Relaxed structures: Ge/In0.1875Al0.1875Ga0.625As on GaAs(110)

Each layer is strained to the substrate's lattice, and an alloy is one quasirandom cell.

Bulk In0.1875Al0.1875Ga0.625As, strained in its (110) plane (3 Al, 16 As, 10 Ga and 3 In atoms), relaxed in r2SCAN+rVV10:
32
Lattice="7.9917 0 0 0 11.302 0 0 0 8.1869" pbc="T T T"
As 2.084 4.228 0.924
As 5.904 4.139 1.026
Ga 4.016 5.673 1.002
In 7.968 5.694 1.015
As 2.085 9.791 1.021
As 5.909 9.771 1.016
Ga 4.009 11.273 0.998
In 7.982 11.3 1.006
As 4.087 1.291 3.072
In 2.033 2.842 3.102
Al 5.957 2.828 3.102
As 3.996 7.029 3.078
Al 2.031 8.481 3.099
Al 5.961 8.478 3.102
As 7.899 1.403 3.173
As 0 7.14 3.174
As 5.977 4.252 5.116
Ga 4.011 5.687 5.132
Ga 7.97 5.691 5.143
As 2.011 9.899 5.115
As 5.98 9.879 5.128
Ga 4.007 11.289 5.131
Ga 7.979 11.29 5.143
As 2.005 4.337 5.211
As 3.998 1.38 7.147
As 0.003 1.489 7.071
Ga 2.034 2.838 7.125
Ga 5.962 2.838 7.13
As 7.982 7.164 7.076
Ga 2.035 8.491 7.129
Ga 5.963 8.495 7.132
As 4.013 7.057 7.15

A superlattice of the two layers (6 Al, 32 As, 20 Ga, 64 Ge and 6 In atoms), relaxed in r2SCAN:
128
Lattice="7.9917 0 0 0 11.302 0 0 0 32.3613" pbc="T T T"
Ge 5.994 4.27 0.928
Ge 1.996 9.929 0.929
Ge 5.994 9.94 0.945
Ge 0.002 0.041 1.004
Ge 3.992 0.042 0.987
Ge 1.997 4.267 0.961
Ge 0 5.68 1.007
Ge 3.995 5.68 0.993
Ge 0.002 1.512 2.963
Ge 3.995 1.51 2.956
Ge 2 2.924 2.991
Ge 5.993 2.923 2.967
Ge 0 7.161 2.96
Ge 3.997 7.158 2.954
Ge 2 8.574 2.964
Ge 5.993 8.575 2.971
Ge 0.001 0.088 4.956
Ge 3.998 0.088 4.955
Ge 2 4.33 4.983
Ge 5.995 4.326 4.973
Ge 0.001 5.742 4.957
Ge 3.998 5.742 4.957
Ge 2 9.976 4.972
Ge 5.995 9.976 4.975
Ge 0.003 1.504 6.954
Ge 3.998 1.501 6.959
Ge 2.002 2.917 6.976
Ge 5.995 2.917 6.976
Ge 0.001 7.157 6.954
Ge 4 7.154 6.96
Ge 2.001 8.568 6.976
Ge 5.995 8.569 6.976
Ge 0.002 0.09 8.95
Ge 0.002 5.744 8.948
Ge 3.999 0.092 8.963
Ge 2 4.334 8.968
Ge 5.997 4.329 8.98
Ge 4 5.746 8.963
Ge 2 9.979 8.98
Ge 5.998 9.98 8.976
Ge 0.005 1.498 10.945
Ge 0.003 7.146 10.948
Ge 3.997 1.515 10.957
Ge 1.996 2.919 10.962
Ge 6.002 2.917 10.986
Ge 4 7.165 10.96
Ge 1.996 8.569 10.989
Ge 6.002 8.571 10.982
Ge 0.005 5.743 12.948
Ge 3.998 5.749 12.95
Ge 0.007 0.107 12.952
Ge 3.996 0.11 12.953
Ge 2.012 4.336 12.955
Ge 5.986 4.339 12.991
Ge 2.011 9.995 12.992
Ge 5.987 10.011 12.972
Ge 0.005 1.518 14.938
Ge 2.038 2.86 14.905
Ge 7.987 7.175 14.915
Ge 2.036 8.506 14.948
Ge 5.966 8.517 14.91
Ge 3.999 1.402 15.022
Ge 5.962 2.859 14.955
Ge 4.012 7.068 14.998
As 2.082 4.193 16.941
Ga 4.024 5.65 16.995
In 7.959 5.677 16.999
As 5.912 9.712 17.045
Ga 4.011 11.236 16.997
In 7.979 11.27 16.994
As 5.906 4.094 17.081
As 2.082 9.741 17.073
As 4.086 1.194 19.107
In 2.031 2.743 19.097
Al 5.956 2.723 19.13
As 3.994 6.935 19.114
Al 2.028 8.378 19.127
Al 5.962 8.374 19.12
As 7.897 1.304 19.208
As 0 7.041 19.211
As 5.973 4.161 21.131
As 2.009 9.809 21.13
As 5.977 9.788 21.136
As 2.004 4.24 21.213
Ga 4.007 5.595 21.162
Ga 7.968 5.594 21.174
Ga 4.004 11.199 21.162
Ga 7.977 11.197 21.175
As 0 1.395 23.102
Ga 2.031 2.745 23.133
Ga 5.96 2.744 23.139
As 7.98 7.066 23.107
Ga 2.03 8.397 23.139
Ga 5.963 8.402 23.14
As 3.995 1.289 23.171
As 4.01 6.967 23.173
As 2.08 4.135 25.119
As 5.9 4.048 25.214
Ga 4.01 5.577 25.203
In 7.963 5.603 25.237
As 2.08 9.701 25.21
As 5.908 9.681 25.207
Ga 4.006 11.179 25.201
In 7.979 11.215 25.231
As 4.087 1.196 27.273
Al 5.952 2.737 27.282
In 2.037 2.755 27.3
As 3.992 6.934 27.276
Al 2.03 8.388 27.276
Al 5.956 8.383 27.284
As 7.898 1.323 27.401
As 7.99 7.057 27.394
As 5.979 4.162 29.279
Ga 4.009 5.6 29.336
As 2.004 9.8 29.28
As 5.983 9.768 29.308
Ga 4.008 11.188 29.328
As 1.999 4.246 29.413
Ga 7.966 5.595 29.356
Ga 7.975 11.181 29.352
As 3.996 1.382 31.286
As 7.99 1.37 31.307
Ga 5.995 2.812 31.332
As 4.002 7.05 31.317
As 7.982 7.039 31.334
Ga 1.995 8.465 31.34
Ga 1.995 2.806 31.381
Ga 5.994 8.468 31.375
